Relaxed surfaces of Be3SiB2 (I-42d)

Miller indices refer to the conventional cell with roughly a = 4.7 Å, c = 9.4 Å. A slab's termination, or an adsorbate's site, needn't be the most stable one. Unless it was free, the lattice is the bulk crystal's, which may come from another functional.

A (112) slab (16 B, 24 Be and 8 Si atoms), relaxed in r2SCAN with the first 24 atoms held:
48
Lattice="5.7303 0 0 0 6.6376 0 0 0 23.2309" pbc="T T F"
Be 0.041 0 9.649
Be 2.906 1.659 9.649
Be 5.654 3.319 9.566
Be 2.789 4.978 9.566
B 0.947 1.681 10.266
B 3.786 3.341 10.301
B 0.921 4.956 10.301
B 3.812 6.616 10.266
Be 1.886 0 10.96
Be 4.751 1.659 10.96
Si 1.886 3.319 10.96
Si 4.751 4.978 10.96
Be 3.732 0 12.271
Be 0.866 1.659 12.271
Be 3.849 3.319 12.354
Be 0.984 4.978 12.354
B 1.864 0.022 13.007
B 4.729 1.637 13.007
B 1.89 3.297 12.971
B 4.755 5 12.971
Si 5.694 0 13.665
Si 2.829 1.659 13.665
Be 5.694 3.319 13.665
Be 2.829 4.978 13.665
Be 4.718 1.742 7.019
Be 1.853 6.555 7.019
Be 1.928 3.394 7.084
Be 4.793 4.903 7.084
B 5.704 0.009 7.574
B 2.839 1.651 7.574
B 5.728 3.309 7.559
B 2.863 4.988 7.559
Si 0.932 1.673 8.184
Be 3.806 3.333 8.195
Be 0.941 4.964 8.195
Si 3.797 6.624 8.184
Be 1.833 3.354 15.011
Be 4.698 4.943 15.011
Be 4.747 1.67 15.135
Be 1.882 6.627 15.135
B 2.815 1.663 15.705
B 5.681 6.634 15.705
B 5.663 3.336 15.783
B 2.798 4.961 15.783
Be 0.919 1.674 16.097
Be 3.784 6.623 16.097
Si 3.752 3.306 16.429
Si 0.886 4.991 16.429

A (110) slab (16 B, 24 Be and 8 Si atoms), relaxed in r2SCAN:
48
Lattice="5.7303 0 0 -1.8861 5.4111 0 0 0 25.3799" pbc="T T F"
Be 0.146 4.052 6.786
Si 3.817 5.403 6.754
B 0.008 2.012 6.91
B 1.937 4.742 6.904
Be 3.871 1.239 7.011
Be 1.771 2.834 7.088
Be 0.976 1.278 8.524
B 2.878 2.029 8.528
Si -0.935 2.729 8.494
Be 2.873 4.149 8.531
B -0.935 4.728 8.504
Be 0.956 5.386 8.534
Be -0.002 0.014 10.21
Be 3.883 1.313 10.175
B 0.008 2.048 10.191
Si 1.919 2.697 10.175
Be -0.033 4.088 10.192
B 1.933 4.717 10.223
B 2.862 2.013 11.828
Be 0.902 1.399 11.861
Be -0.943 2.708 11.862
Be 2.941 4.017 11.858
B -0.92 4.75 11.877
Si 0.983 5.41 11.855
Be 3.768 1.399 13.519
Be 1.922 2.708 13.518
Be 0.076 4.017 13.522
B 1.946 4.75 13.503
Si -1.882 5.41 13.525
B -0.003 2.013 13.552
Be 2.863 0.014 15.169
Be 1.018 1.313 15.205
B 2.873 2.048 15.189
Si 4.784 2.697 15.205
Be 2.832 4.088 15.188
B -0.932 4.717 15.157
Be 0.008 4.149 16.849
Be 3.822 5.386 16.846
Be 3.841 1.278 16.856
B 0.013 2.029 16.852
Si 1.93 2.729 16.886
B 1.93 4.728 16.876
Be 4.636 2.834 18.292
Be 1.006 1.239 18.369
B 2.873 2.012 18.47
B -0.928 4.742 18.476
Be 3.011 4.052 18.594
Si 0.952 5.403 18.626

A (111) slab (28 B, 42 Be and 14 Si atoms), relaxed in r2SCAN with the first 32 atoms held:
84
Lattice="6.6376 0 0 -3.3188 9.9148 0 0 0 24.6898" pbc="T T F"
B 1.681 2.183 10.423
B 4.956 2.198 10.382
Be 0 3.291 10.793
Si 3.319 3.291 10.793
Be -1.659 8.181 10.769
Be 1.659 8.316 10.817
B -0.022 9.342 11.205
B 3.341 9.356 11.163
Si 1.659 0.535 11.575
Be 4.978 0.535 11.575
Be 0 5.424 11.551
Be 3.319 5.56 11.599
B 1.637 6.6 11.945
B -1.637 6.585 11.987
Be 4.978 2.668 12.333
Be 1.659 2.803 12.381
Si 0 7.693 12.357
Be 3.319 7.693 12.357
B 3.341 3.843 12.727
B -0.022 3.829 12.769
Be 1.659 4.937 13.139
Si 4.978 4.937 13.139
Be 3.319 9.826 13.115
Be 3.319 0.047 13.163
B 1.637 1.087 13.509
B 5 1.072 13.55
Si 0 2.18 13.921
Be 3.319 2.18 13.921
Be 1.659 7.07 13.897
Be -1.659 7.205 13.945
B 0.022 8.245 14.291
B 3.297 8.231 14.332
Be 0.064 2.185 7.048
Be 3.248 2.263 6.982
B 1.643 3.262 7.316
B 4.978 3.274 7.324
Si 0.014 4.371 7.534
Be 3.296 4.141 7.818
Be 1.583 9.329 7.791
Be -1.58 9.408 7.836
B 3.33 0.52 8.024
B -0.006 0.513 8.063
Be 1.689 1.572 8.392
Si 4.955 1.59 8.384
Be -0.076 6.667 8.495
Be 3.403 6.612 8.581
B -1.664 7.695 8.828
B 1.674 7.684 8.839
Be 1.589 3.759 9.203
Be 5.022 3.869 9.236
Be -0.012 8.767 9.181
Si 3.338 8.78 9.173
B 0.003 4.956 9.584
B 3.311 4.959 9.618
Be 3.329 1.008 9.967
Be -0.012 1.148 10.022
Be -1.636 6.063 9.995
Si 1.638 6.054 9.966
Be 3.242 4.32 14.716
Be 0.056 4.428 14.743
Be -1.663 9.342 14.67
Si 1.663 9.34 14.705
B -1.673 5.477 15.098
B 1.666 5.473 15.111
Be 1.676 1.622 15.48
Be 0.038 6.587 15.478
Si 3.287 6.575 15.524
Be 4.974 1.7 15.577
B 0.009 2.752 15.868
B 3.291 2.734 15.952
Be 4.966 3.76 16.002
Be -0.032 8.746 16.236
Be 3.331 8.856 16.385
Si 1.635 3.872 16.454
B -1.65 9.902 16.741
B 1.657 9.897 16.666
Be 0.014 1.026 16.775
Be -1.588 6.149 16.94
Si 3.322 1.049 17.028
Be 1.597 6.045 17.234
B -0.002 7.134 17.417
B 3.339 7.124 17.43
Be 1.649 8.099 17.551
Si -1.629 8.147 17.845

A (102) slab (28 B, 42 Be and 14 Si atoms), relaxed in r2SCAN:
84
Lattice="4.6935 0 0 0 13.2441 0 0 0 23.7547" pbc="T T F"
Si 2.292 8.235 6.827
Si 2.331 11.582 6.772
Be 0.174 1.65 6.875
B 1.179 3.316 6.943
B 1.198 9.92 6.944
Be 0.028 11.506 6.888
B 1.182 13.222 6.94
Be 0.167 5.011 6.978
B 1.175 6.626 6.969
Be 0.057 8.277 7.018
Be 2.202 1.653 7.057
Be 2.194 4.935 7.077
B 3.539 1.633 8.516
Si 0.006 3.297 8.515
Be 2.358 3.262 8.508
Be 2.374 6.6 8.513
Si 4.679 13.211 8.518
B 3.529 4.944 8.554
Be 4.673 6.613 8.573
B 3.508 8.265 8.559
Be 4.667 9.919 8.574
Be 2.342 9.98 8.591
B 3.508 11.574 8.55
Be 2.337 13.222 8.598
Be 2.33 1.626 10.2
Be 0.002 1.679 10.244
B 1.158 3.305 10.215
Si 2.34 4.945 10.208
B 1.196 6.603 10.231
Be 0.008 8.207 10.18
Si 2.348 8.257 10.217
B 1.173 9.895 10.244
Be 0.004 11.519 10.164
Be 2.341 11.558 10.225
B 1.138 13.212 10.216
Be 0.003 4.985 10.264
Be 2.336 3.229 11.817
Be 2.34 13.164 11.817
B 3.515 1.604 11.881
Be 4.69 3.28 11.874
B 3.487 4.935 11.877
Be 2.336 6.641 11.937
Be 4.69 6.59 11.88
B 3.515 8.267 11.874
Si 4.692 9.904 11.882
Be 2.34 9.95 11.937
B 3.54 11.557 11.877
Si 4.692 13.211 11.873
Si 2.348 1.614 13.538
B 1.196 3.268 13.524
Be 0.003 4.886 13.49
Si 2.34 4.926 13.547
B 1.158 6.566 13.539
Be 0.002 8.191 13.511
B 1.138 9.902 13.539
Be 2.341 11.556 13.53
B 1.173 13.22 13.511
Be 0.008 1.663 13.574
Be 2.33 8.244 13.554
Be 0.004 11.596 13.59
B 3.508 1.605 15.196
Be 2.374 3.27 15.242
Be 4.673 3.258 15.182
B 3.529 4.927 15.201
Si 0.006 6.574 15.24
Be 2.358 6.609 15.247
B 3.539 8.238 15.239
Be 2.337 9.892 15.156
Si 4.679 9.904 15.236
B 3.508 11.54 15.204
Be 2.342 13.135 15.164
Be 4.667 13.196 15.181
Be 0.057 1.593 16.737
Be 2.194 4.936 16.677
Be 2.202 8.217 16.698
B 1.175 3.244 16.786
Be 0.167 4.86 16.777
B 1.179 6.554 16.812
B 1.182 9.893 16.815
B 1.198 13.195 16.811
Si 2.292 1.636 16.928
Be 0.174 8.221 16.88
Be 0.028 11.608 16.867
Si 2.331 11.533 16.982
